Relaxed structures from a DFT study of these cases:
- an O vacancy with added 2 H near the interface of amorphous Al2O3 on amorphous InGaZnO4
- an O vacancy near the interface of amorphous Al2O3 on amorphous InGaZnO4

They can include metastable forms and reference structures, such as a clean host or a free molecule. Learned potentials proposed many of the starting structures, and made any amorphous part.

A periodic cell (Al52Ga20H2In20O157Zn20, charge +3, net moment 1 μB), relaxed in r2SCAN:
271
Lattice="11 0 0 0 11 0 0 0 25.6374" pbc="T T T"
O 7.529 9.418 0.242
O 0.283 9.861 0.235
Ga 8.306 3.661 0.258
In 2.58 3.855 0.433
Zn 6.93 0.22 0.548
Zn 3.583 0.341 0.583
O 5.689 7.118 0.706
Ga 5.716 5.217 1.047
In 9.394 9.014 0.968
O 5.889 3.156 1.133
O 8.963 5.202 1.137
In 10.912 6.063 1.119
In 3.541 7.352 1.075
O 1.362 7.619 1.136
O 3.853 5.228 1.374
O 9.123 2.517 1.51
Zn 10.988 2.855 1.579
O 3.302 9.706 1.6
O 0.53 0.947 1.733
O 3.329 2.037 1.698
Zn 1.429 9.515 1.82
O 0.967 4.388 2.167
O 5.754 0.163 2.272
Ga 5.418 1.974 2.379
O 8.853 10.489 2.442
O 9.605 7.484 2.494
O 6.358 5.441 2.876
Ga 10.41 0.272 3.001
Zn 8.422 5.767 2.961
O 4.2 7.528 3.121
Zn 8.795 2.811 3.349
Ga 2.751 1.94 3.427
In 4.208 9.702 3.447
O 0.417 9.701 3.496
O 7.125 1.922 3.641
O 1 6.672 3.744
Zn 4.809 4.65 3.841
O 4.55 2.637 3.926
Ga 1.289 4.83 3.942
Ga 10.695 7.95 3.905
In 7.298 10.746 3.875
O 9.319 4.427 4.238
O 2.985 0.331 4.32
In 5.979 7.175 4.268
O 10.055 1.412 4.389
O 1.522 2.876 4.394
Zn 2.803 7.035 4.36
O 5.98 9.247 4.37
O 3.1 5.075 4.613
O 7.882 6.786 4.974
Ga 6.154 2.471 5.099
O 2.903 8.812 5.128
Zn 1.497 10.136 5.121
Zn 10.616 3.208 5.532
O 6.114 4.205 5.516
O 10.53 8.168 5.697
O 8.28 10.173 5.668
O 5.896 0.866 5.841
O 0.742 4.853 5.854
Zn 3.921 0.717 6.03
In 8.232 4.894 6.003
In 2.477 3.612 6.245
O 4.986 6.781 6.152
In 9.64 0.596 6.336
O 8.974 2.717 6.522
In 8.597 8.16 6.532
Zn 0.264 6.564 6.691
O 0.581 10.769 6.689
H 4.97 3.878 6.754
In 3.777 8.24 6.958
O 4.329 10.293 7.229
O 9.405 6.261 7.338
O 0.893 2.656 7.408
H 1.065 1.7 7.499
O 4.256 3.926 7.467
In 6.571 10.705 7.512
Zn 5.745 5.75 7.554
O 1.656 7.74 7.585
O 7.048 8.663 7.814
O 7.292 4.591 7.878
Ga 0.746 9.381 7.914
O 8.509 0.484 8.111
In 8.044 2.624 8.472
O 6.129 1.79 8.577
O 10.097 9.087 8.709
Ga 4.509 2.571 8.797
Zn 8.554 5.598 9.031
O 4.157 8.372 9.038
Ga 3.941 10.285 9.092
O 3.422 1.147 9.196
O 1.981 9.822 9.275
O 5.804 6.199 9.404
In 0.26 3.198 9.557
O 9.326 3.845 9.598
Zn 2.262 7.739 9.627
O 0.036 1.151 9.654
O 5.795 10.355 9.673
In 6.31 8.221 9.757
O 2.002 4.044 10.041
In 9.438 10.92 9.96
Zn 1.749 0.486 10.193
Ga 10.01 7.934 10.22
O 8.334 7.096 10.267
O 4.62 3.525 10.39
O 0.538 6.968 10.386
Zn 6.242 1.044 10.571
O 8.116 1.467 10.557
Ga 4.752 5.361 10.622
O 3.249 6.529 10.834
Ga 3.022 3.034 11.327
O 9.797 9.411 11.362
O 2.192 1.479 11.74
In 1.423 5.515 11.673
In 9.053 2.769 11.863
O 3.345 9.432 11.888
O 10.95 3.718 11.964
O 5.891 8.604 11.967
Zn 7.618 6.332 12.056
Ga 4.247 7.639 12.057
O 5.23 1.277 12.182
O 5.505 6.045 12.182
O 8.143 4.56 12.418
Zn 4.901 10.412 12.541
O 2.984 4.334 12.569
O 10.152 1.147 12.832
Ga 0.976 1.292 13.115
O 8.302 7.814 13.229
Ga 9.814 8.977 13.167
O 0.544 8.253 13.432
Ga 2.246 9.125 13.375
O 3.242 7.355 13.534
Zn 4.411 4.995 13.596
O 0.578 5.603 13.615
Ga 5.943 2.059 13.673
O 7.809 2.202 13.735
Al 10.979 3.989 13.78
Ga 6.702 8.504 13.804
O 1.52 10.776 13.945
O 5.906 3.852 14.008
Al 7.752 4.115 14.091
O 6.227 10.26 14.073
O 1.047 2.693 14.27
Al 0.626 6.96 14.68
O 9.517 9.948 14.662
In 9.306 1.057 14.839
O 9.492 3.871 14.774
O 7.471 5.635 15.04
O 3.149 9.276 15.092
O 5.747 7.674 15.231
O 5.315 1.497 15.352
O 4.165 5.76 15.415
Al 3.656 7.555 15.363
O 1.982 6.787 15.739
O 10.209 7.248 15.651
Al 1.995 10.475 15.694
Al 6.164 10.98 15.694
O 3.093 3.461 15.817
Al 5.863 5.764 15.893
Al 1.413 2.58 16.064
Al 2.481 5.091 16.141
Al 8.634 6.529 16.094
O 7.813 0.318 16.224
Al 9.864 8.995 16.166
O 2.279 1.067 16.272
O 10.568 1.91 16.366
Al 4.612 2.813 16.407
O 0.715 4.3 16.36
O 8.195 8.291 16.364
O 0.523 9.678 16.369
Al 9.884 3.61 16.645
O 5.78 4.14 16.775
O 5.53 9.797 16.814
Al 6.538 8.288 16.956
O 8.102 2.792 17.177
O 8.926 5.138 17.18
O 3.959 7.714 17.301
O 6.678 6.462 17.375
Al 7.317 4.28 17.627
O 2.746 10.216 17.664
Al 7.915 1.161 17.776
O 4.321 1.972 17.912
O 2.609 5.249 17.896
Al 4.199 9.351 17.87
Al 2.661 1.1 18.129
O 1.542 2.561 18.091
Al 1.012 9.602 18.079
Al 2.762 6.912 18.366
O 10.295 3.494 18.503
Al 1.142 4.336 18.503
O 10.169 9.09 18.464
O 6.499 0.559 18.649
O 1.394 7.978 18.583
O 9.347 0.811 18.733
Al 10.907 1.806 18.712
O 6.765 8.542 18.733
O 0.111 5.765 18.823
O 0.867 0.195 18.853
Al 9.47 5.05 19.198
Al 7.218 6.816 19.151
O 7.476 4.745 19.321
O 8.952 6.845 19.328
Al 10.705 7.438 19.25
Al 5.132 1.54 19.458
O 4.566 9.366 19.645
Al 9.493 10.289 19.622
Al 6.398 10.002 19.797
O 3.368 0.906 19.865
O 3.478 6.776 19.97
O 1.852 4.271 20.295
O 6.003 2.82 20.438
O 5.974 6.411 20.36
O 0.437 1.889 20.488
O 8.015 10.188 20.507
Al 0.974 0.173 20.726
Al 6.17 4.637 20.764
Al 4.861 7.779 20.76
O 5.593 0.374 20.884
O 9.794 4.705 20.92
O 2.097 9.756 20.852
Al 3.77 10.498 20.926
Al 2.95 5.469 21.024
O 0.129 7.461 20.981
O 10.459 10.307 21.062
Al 1.318 3.021 21.426
O 6.206 8.801 21.491
O 4.384 4.581 21.619
Al 6.618 1.675 21.784
Al 0.08 5.765 21.787
Al 1.694 8.147 21.751
O 3.625 8.218 22.034
Al 7.625 9.611 22.125
O 8.289 2.327 22.22
O 1.842 6.263 22.155
O 7.208 4.838 22.286
Al 8.898 4.176 22.358
O 0.996 0.418 22.549
O 2.696 2.436 22.465
O 0.457 3.961 22.616
O 3.883 10.922 22.737
Al 4.146 3.354 22.87
Al 10.627 10.183 22.854
O 7.034 0.092 23.021
O 9.074 9.043 22.995
O 5.627 2.402 23.096
O 9.798 5.894 23.079
Al 2.479 0.836 23.274
O 0.783 8.808 23.27
Al 4.137 7.864 23.649
Al 6.597 5.72 23.693
O 5.043 6.409 23.683
Al 9.275 7.415 23.732
Al 5.372 10.776 23.686
Al 8.71 1.657 23.82
O 10.015 0.49 24.199
O 9.346 3.483 24.201
O 7.59 7.119 24.219
Al 0.122 3.897 24.298
O 5.337 9.092 24.275
O 4.061 3.433 24.656
O 2.827 7.972 24.798
O 2.174 0.487 24.943
Al 5.731 2.62 24.956
Al 1.046 8.322 24.988
O 7.507 1.911 25.132
O 6.71 4.553 25.076
O 5.205 0.773 25.181
O 1.004 5.107 25.21
O 10.267 7.599 25.208
Al 6.519 8.15 25.205
O 0.678 2.549 25.329
Al 0.472 0.693 25.464

A periodic cell (Al52Ga20H2In20O157Zn20, charge +4), relaxed in r2SCAN:
271
Lattice="11 0 0 0 11 0 0 0 25.6374" pbc="T T T"
Ga 8.326 3.657 0.243
O 0.261 9.838 0.207
O 7.496 9.426 0.284
In 2.56 3.857 0.42
Zn 6.866 0.222 0.589
Zn 3.51 0.507 0.629
O 5.663 7.13 0.69
In 9.386 9.026 0.949
Ga 5.776 5.246 1.026
In 3.531 7.369 1.046
In 10.889 6.076 1.145
O 1.369 7.629 1.131
O 5.885 3.131 1.213
O 8.928 5.203 1.173
O 3.881 5.203 1.442
O 9.167 2.514 1.473
Zn 0.073 2.81 1.544
O 2.99 2.139 1.643
O 3.305 9.781 1.565
O 0.458 0.891 1.688
Zn 1.429 9.557 1.785
O 0.874 4.408 2.231
O 5.827 0.235 2.39
O 9.592 7.514 2.497
O 8.896 10.451 2.491
Ga 5.776 2.082 2.672
O 6.335 5.467 2.87
Ga 10.433 0.269 3.041
Zn 8.392 5.825 2.974
O 4.184 7.543 3.084
Zn 8.957 2.918 3.27
Zn 4.461 4.665 3.349
Ga 2.831 2.058 3.444
In 4.268 9.707 3.355
O 0.479 9.724 3.519
O 7.364 1.905 3.736
O 0.96 6.732 3.726
O 4.532 2.75 3.868
Ga 10.671 8.014 3.913
In 7.353 10.643 3.9
Ga 1.216 4.894 3.976
O 3.076 0.399 4.311
O 9.38 4.447 4.304
Zn 2.739 7.146 4.315
In 5.923 7.092 4.301
O 5.963 9.206 4.411
O 10.18 1.41 4.464
O 1.641 2.953 4.532
O 3.052 5.203 4.585
O 7.895 6.839 4.954
O 2.995 8.869 5.135
Zn 1.593 10.196 5.112
O 6.397 4.083 5.338
Ga 7.079 2.385 5.497
Zn 10.727 3.11 5.527
Zn 4.308 0.499 5.746
O 10.533 8.202 5.713
O 8.386 10.149 5.654
O 6.159 0.887 5.901
H 5.585 4.07 5.877
O 0.665 4.946 5.874
In 8.366 5.066 6.048
O 5.01 6.673 6.194
In 2.476 3.933 6.325
In 9.741 0.503 6.396
O 8.725 2.593 6.412
In 8.604 8.205 6.562
Zn 0.277 6.652 6.739
O 0.685 10.77 6.704
In 3.876 8.226 6.944
O 4.441 10.301 7.203
O 0.864 2.732 7.304
H 1.092 1.797 7.45
O 4.231 3.823 7.354
O 9.417 6.349 7.41
Zn 5.574 5.491 7.618
O 1.724 7.748 7.579
In 6.621 10.734 7.66
O 7.313 4.572 7.815
O 7.085 8.699 7.866
Ga 0.81 9.378 7.929
O 8.583 0.505 8.155
O 6.14 1.813 8.612
In 8.059 2.629 8.562
Ga 4.49 2.61 8.732
O 10.152 9.114 8.714
O 4.203 8.379 9.017
O 3.428 1.155 9.09
Zn 8.464 5.627 9.059
Ga 3.969 10.301 9.066
O 2.038 9.827 9.279
O 5.825 6.143 9.402
O 9.34 3.915 9.537
O 0.044 1.196 9.57
Zn 2.307 7.741 9.638
In 0.24 3.243 9.744
O 5.794 10.375 9.727
In 6.312 8.192 9.775
O 2.026 4.068 10.043
In 9.486 10.964 10.049
Zn 1.771 0.546 10.079
Ga 10.029 7.941 10.21
O 8.336 7.118 10.288
O 4.631 3.506 10.376
O 0.564 6.98 10.378
Zn 6.232 1.103 10.603
O 8.128 1.52 10.581
Ga 4.772 5.338 10.654
O 3.277 6.521 10.834
Ga 3.039 3.035 11.329
O 9.796 9.401 11.371
O 2.178 1.479 11.671
In 1.434 5.53 11.696
O 3.365 9.398 11.883
In 9.067 2.762 11.978
O 10.966 3.692 12.001
O 5.91 8.582 11.972
Zn 7.646 6.335 12.09
Ga 4.263 7.621 12.076
O 5.198 1.274 12.198
O 5.516 6.031 12.207
O 8.091 4.539 12.419
Zn 4.91 10.393 12.529
O 2.987 4.325 12.581
O 10.134 1.054 12.781
Ga 0.963 1.24 13.044
Ga 9.817 8.983 13.184
O 8.311 7.811 13.255
O 0.542 8.259 13.432
Ga 2.256 9.104 13.361
O 3.231 7.328 13.533
Zn 4.413 4.982 13.61
O 0.541 5.632 13.585
Ga 5.922 2.032 13.693
O 7.791 2.163 13.741
Ga 6.706 8.495 13.823
O 1.541 10.757 13.914
O 5.89 3.823 14.035
Al 0.067 4.012 14.001
Al 7.72 4.104 14.101
O 6.222 10.249 14.078
O 1.054 2.583 14.233
Al 0.615 6.972 14.679
O 9.515 9.94 14.688
In 9.304 1.034 14.844
O 9.443 3.813 14.765
O 7.459 5.626 15.047
O 3.158 9.263 15.085
O 5.739 7.659 15.239
O 5.3 1.478 15.37
O 4.15 5.746 15.422
Al 3.646 7.542 15.365
O 1.971 6.786 15.733
O 10.206 7.244 15.666
Al 1.997 10.461 15.667
Al 6.153 10.963 15.703
O 3.085 3.446 15.803
Al 5.848 5.76 15.903
Al 1.422 2.549 16.026
O 0.662 4.289 16.016
Al 2.447 5.074 16.102
Al 8.627 6.527 16.09
O 7.8 0.318 16.231
Al 9.863 8.988 16.203
O 2.279 1.042 16.272
O 10.562 1.896 16.384
Al 4.603 2.807 16.41
O 8.185 8.283 16.367
O 0.535 9.664 16.355
Al 9.846 3.591 16.631
O 5.768 4.135 16.785
O 5.524 9.778 16.823
Al 6.534 8.275 16.966
O 8.097 2.797 17.192
O 8.926 5.136 17.177
O 3.941 7.689 17.306
O 6.672 6.448 17.387
Al 7.305 4.29 17.632
O 2.75 10.204 17.672
Al 7.894 1.161 17.78
O 4.303 1.976 17.919
O 2.516 5.222 17.862
Al 4.19 9.327 17.872
O 1.536 2.592 18.037
Al 2.652 1.093 18.12
Al 1.022 9.599 18.064
Al 2.731 6.883 18.354
O 10.155 9.093 18.431
O 10.323 3.51 18.469
O 1.377 7.971 18.582
O 6.481 0.559 18.656
O 9.336 0.812 18.726
Al 10.897 1.797 18.655
Al 1.165 4.304 18.651
O 6.759 8.533 18.743
O 0.871 0.205 18.819
O 0.127 5.746 18.879
Al 9.464 5.046 19.196
Al 7.216 6.809 19.159
O 7.475 4.742 19.329
O 8.954 6.84 19.312
Al 10.7 7.436 19.251
Al 5.112 1.541 19.462
O 4.557 9.359 19.649
Al 9.473 10.284 19.606
Al 6.386 9.999 19.801
O 3.35 0.907 19.87
O 3.469 6.738 19.952
O 1.896 4.229 20.342
O 0.447 1.904 20.445
O 5.975 2.825 20.447
O 5.969 6.406 20.368
O 8.004 10.19 20.51
Al 0.967 0.18 20.698
Al 4.85 7.774 20.745
Al 6.162 4.637 20.775
O 2.085 9.757 20.845
O 5.58 0.374 20.895
O 9.776 4.69 20.92
Al 3.759 10.494 20.926
O 0.104 7.469 20.985
O 10.456 10.304 21.033
Al 2.958 5.469 21.062
Al 1.312 2.984 21.465
O 6.191 8.801 21.494
O 4.388 4.584 21.662
Al 1.674 8.148 21.744
Al 6.59 1.683 21.783
Al 0.055 5.766 21.784
O 3.609 8.197 22.017
Al 7.61 9.609 22.128
O 8.262 2.316 22.215
O 1.816 6.261 22.152
O 7.196 4.828 22.297
Al 8.882 4.152 22.361
O 0.973 0.441 22.522
O 2.693 2.43 22.508
O 0.439 3.954 22.618
O 3.869 10.908 22.741
Al 10.611 10.18 22.826
Al 4.149 3.346 22.901
O 9.062 9.031 22.985
O 7.043 0.099 23.051
O 5.61 2.366 23.131
O 9.787 5.888 23.081
Al 2.458 0.812 23.274
O 0.774 8.816 23.26
Al 4.137 7.878 23.633
Al 6.589 5.719 23.697
O 5.042 6.422 23.7
Al 9.267 7.408 23.729
Al 5.354 10.802 23.705
Al 8.631 1.587 23.805
O 9.975 0.459 24.17
O 9.311 3.483 24.192
O 7.585 7.115 24.236
Al 0.088 3.885 24.295
O 5.333 9.106 24.266
O 4.08 3.461 24.689
O 2.816 7.958 24.777
O 2.137 0.449 24.932
Al 5.716 2.605 25.017
Al 1.034 8.319 24.973
O 6.696 4.544 25.093
O 5.172 0.775 25.223
O 7.487 1.903 25.16
O 0.979 5.075 25.246
O 10.26 7.58 25.208
Al 6.509 8.162 25.196
O 0.631 2.516 25.282
Al 0.426 0.671 25.427

A periodic cell (Al52Ga20H2In20O157Zn20, charge +4), relaxed in r2SCAN:
271
Lattice="11 0 0 0 11 0 0 0 25.6374" pbc="T T T"
O 0.253 9.867 0.232
Ga 8.291 3.661 0.253
O 7.492 9.414 0.264
In 2.558 3.853 0.427
Zn 6.906 0.223 0.535
Zn 3.546 0.387 0.554
O 5.672 7.114 0.722
In 3.511 7.324 1.031
In 9.368 9.018 0.957
Ga 5.692 5.213 1.067
O 8.943 5.198 1.148
In 10.881 6.071 1.099
O 1.343 7.619 1.117
O 5.874 3.16 1.156
O 3.825 5.223 1.379
O 9.105 2.509 1.505
O 3.275 9.71 1.513
Zn 10.967 2.853 1.575
O 0.525 0.951 1.732
O 3.327 2.044 1.741
Zn 1.412 9.512 1.798
O 0.945 4.38 2.187
O 5.743 0.17 2.293
Ga 5.392 1.984 2.403
O 9.585 7.482 2.488
O 8.855 10.481 2.464
O 6.328 5.447 2.91
Ga 10.415 0.269 3.002
Zn 8.398 5.766 2.965
O 4.201 7.548 3.092
Zn 8.777 2.808 3.336
In 4.266 9.697 3.282
Ga 2.757 1.97 3.477
O 0.429 9.699 3.488
O 7.113 1.923 3.659
O 1.02 6.722 3.718
Zn 4.82 4.654 3.923
Ga 1.281 4.884 3.924
Ga 10.675 7.96 3.89
In 7.321 10.753 3.907
O 4.546 2.633 3.991
O 9.298 4.418 4.231
O 2.993 0.309 4.278
Zn 2.798 7.12 4.343
In 5.972 7.2 4.282
O 10.077 1.414 4.393
O 5.949 9.284 4.392
O 1.595 2.92 4.507
O 3.089 5.149 4.643
O 7.87 6.788 4.994
Ga 6.163 2.455 5.134
Zn 1.492 10.081 5.12
O 2.982 8.856 5.18
Zn 10.637 3.175 5.476
O 6.106 4.186 5.572
O 10.53 8.188 5.681
O 8.316 10.176 5.684
Zn 4.151 0.205 5.765
O 0.645 4.928 5.807
O 5.969 0.836 5.87
In 8.284 4.889 6.021
O 4.988 6.741 6.163
In 2.398 3.889 6.31
In 9.683 0.591 6.368
In 8.606 8.172 6.546
O 9.043 2.712 6.552
H 4.979 3.808 6.693
Zn 0.241 6.622 6.722
O 0.621 10.76 6.688
In 3.789 8.178 7.025
O 4.192 3.6 7.307
O 4.438 10.205 7.288
O 1.02 2.734 7.434
O 9.405 6.281 7.351
H 1.224 1.787 7.523
Zn 5.858 5.775 7.532
O 1.669 7.727 7.592
In 6.631 10.701 7.601
O 7.061 8.638 7.838
O 7.336 4.576 7.885
Ga 0.765 9.385 7.934
O 8.56 0.475 8.146
In 8.101 2.618 8.511
O 6.184 1.771 8.598
O 10.116 9.083 8.714
Ga 4.543 2.495 8.816
Zn 8.588 5.598 9.058
O 4.177 8.342 9.097
Ga 3.984 10.243 9.149
O 3.447 1.083 9.158
O 2.002 9.791 9.285
O 5.802 6.176 9.38
O 0.069 1.15 9.575
O 9.366 3.869 9.611
In 0.282 3.197 9.655
Zn 2.254 7.738 9.682
O 5.841 10.339 9.724
In 6.347 8.192 9.796
O 2.027 4.067 10.049
In 9.481 10.948 10.025
Zn 1.773 0.481 10.149
Ga 10.015 7.938 10.23
O 8.337 7.096 10.281
O 4.616 3.511 10.363
O 0.533 6.956 10.392
Zn 6.305 1.034 10.622
O 8.16 1.51 10.571
Ga 4.751 5.349 10.608
O 3.246 6.503 10.847
Ga 3.029 3.041 11.34
O 9.795 9.405 11.374
O 2.185 1.479 11.691
In 1.405 5.5 11.703
In 9.095 2.791 11.931
O 3.363 9.416 11.863
O 10.997 3.698 12.031
O 5.905 8.581 11.984
Zn 7.636 6.335 12.089
Ga 4.259 7.617 12.057
O 5.223 1.268 12.179
O 5.51 6.026 12.167
O 8.118 4.554 12.421
O 2.98 4.318 12.598
Zn 4.904 10.397 12.55
O 10.138 1.077 12.784
Ga 0.96 1.257 13.057
O 8.313 7.82 13.248
Ga 9.819 8.994 13.19
O 0.545 8.269 13.432
Ga 2.261 9.114 13.358
O 3.242 7.353 13.527
Zn 4.421 4.989 13.593
O 0.547 5.64 13.607
Ga 5.936 2.044 13.676
O 7.801 2.178 13.722
Ga 6.711 8.503 13.823
O 1.547 10.766 13.91
O 5.9 3.835 14.019
Al 0.064 4.013 13.985
Al 7.734 4.106 14.094
O 6.227 10.258 14.076
O 1.052 2.592 14.254
Al 0.618 6.987 14.687
O 9.517 9.957 14.689
In 9.307 1.058 14.837
O 9.452 3.815 14.773
O 7.467 5.634 15.039
O 3.169 9.279 15.079
O 5.742 7.668 15.235
O 5.304 1.492 15.353
O 4.155 5.757 15.407
Al 3.655 7.555 15.359
O 1.98 6.803 15.734
O 10.208 7.262 15.67
Al 2.004 10.475 15.662
Al 6.158 10.979 15.698
O 3.09 3.46 15.801
Al 5.854 5.768 15.891
Al 1.428 2.565 16.037
O 0.668 4.301 16.046
Al 2.453 5.088 16.098
Al 8.629 6.541 16.087
O 7.803 0.338 16.223
Al 9.863 9.005 16.205
O 2.285 1.055 16.269
O 0.542 9.675 16.347
O 10.565 1.905 16.403
Al 4.609 2.818 16.399
O 8.183 8.298 16.36
Al 9.855 3.607 16.632
O 5.772 4.146 16.774
O 5.528 9.792 16.816
Al 6.533 8.285 16.959
O 8.1 2.814 17.193
O 8.93 5.152 17.175
O 3.949 7.702 17.3
O 6.676 6.457 17.378
Al 7.306 4.307 17.626
O 2.755 10.217 17.668
Al 7.897 1.177 17.774
O 4.312 1.986 17.909
O 2.526 5.236 17.859
Al 4.195 9.341 17.866
O 1.544 2.604 18.037
Al 2.659 1.107 18.114
Al 1.027 9.614 18.054
Al 2.733 6.9 18.345
O 10.155 9.108 18.418
O 10.328 3.526 18.469
O 6.485 0.57 18.648
Al 10.896 1.807 18.634
Al 1.161 4.322 18.631
O 1.38 7.988 18.577
O 9.334 0.824 18.723
O 6.752 8.542 18.737
O 0.87 0.216 18.812
O 0.127 5.767 18.863
Al 9.467 5.065 19.183
Al 7.215 6.82 19.153
Al 10.701 7.454 19.241
O 7.476 4.761 19.323
O 8.954 6.86 19.306
Al 5.119 1.557 19.453
O 4.556 9.373 19.644
Al 9.474 10.296 19.598
Al 6.384 10.013 19.79
O 3.352 0.926 19.86
O 3.466 6.757 19.946
O 1.881 4.251 20.333
O 0.438 1.914 20.432
O 5.986 2.838 20.439
O 5.967 6.42 20.363
O 8.003 10.193 20.498
Al 0.963 0.195 20.688
Al 4.847 7.787 20.74
Al 6.164 4.65 20.769
O 2.086 9.775 20.843
O 5.578 0.388 20.883
O 9.78 4.715 20.909
Al 3.759 10.515 20.912
Al 2.951 5.485 21.049
O 0.104 7.49 20.977
O 10.453 10.317 21.029
Al 1.297 3.001 21.446
O 6.184 8.813 21.495
O 4.382 4.602 21.648
Al 1.674 8.166 21.738
Al 6.602 1.691 21.779
Al 0.052 5.788 21.773
O 3.604 8.202 22.015
O 1.809 6.272 22.147
Al 7.608 9.621 22.117
O 8.275 2.337 22.216
O 7.199 4.845 22.293
Al 8.89 4.181 22.352
O 0.968 0.458 22.515
O 2.685 2.443 22.478
O 0.42 3.95 22.614
O 3.865 10.92 22.732
Al 10.611 10.202 22.822
Al 4.136 3.358 22.878
O 7.026 0.103 23.025
O 9.06 9.055 22.982
O 5.615 2.406 23.103
O 9.781 5.904 23.073
Al 2.457 0.832 23.256
O 0.771 8.839 23.258
Al 4.122 7.877 23.633
Al 6.583 5.721 23.701
O 5.035 6.428 23.716
Al 9.253 7.426 23.719
Al 5.357 10.786 23.68
Al 8.681 1.653 23.813
O 9.999 0.5 24.189
O 9.325 3.487 24.21
O 7.577 7.122 24.226
Al 0.099 3.896 24.296
O 5.315 9.103 24.277
O 4.048 3.433 24.668
O 2.798 7.966 24.771
O 2.139 0.49 24.923
Al 5.72 2.632 24.962
Al 1.022 8.334 24.968
O 7.488 1.912 25.137
O 6.685 4.549 25.086
O 5.187 0.782 25.184
O 0.983 5.103 25.215
O 10.248 7.607 25.196
Al 6.489 8.144 25.202
O 0.665 2.555 25.337
Al 0.443 0.697 25.454
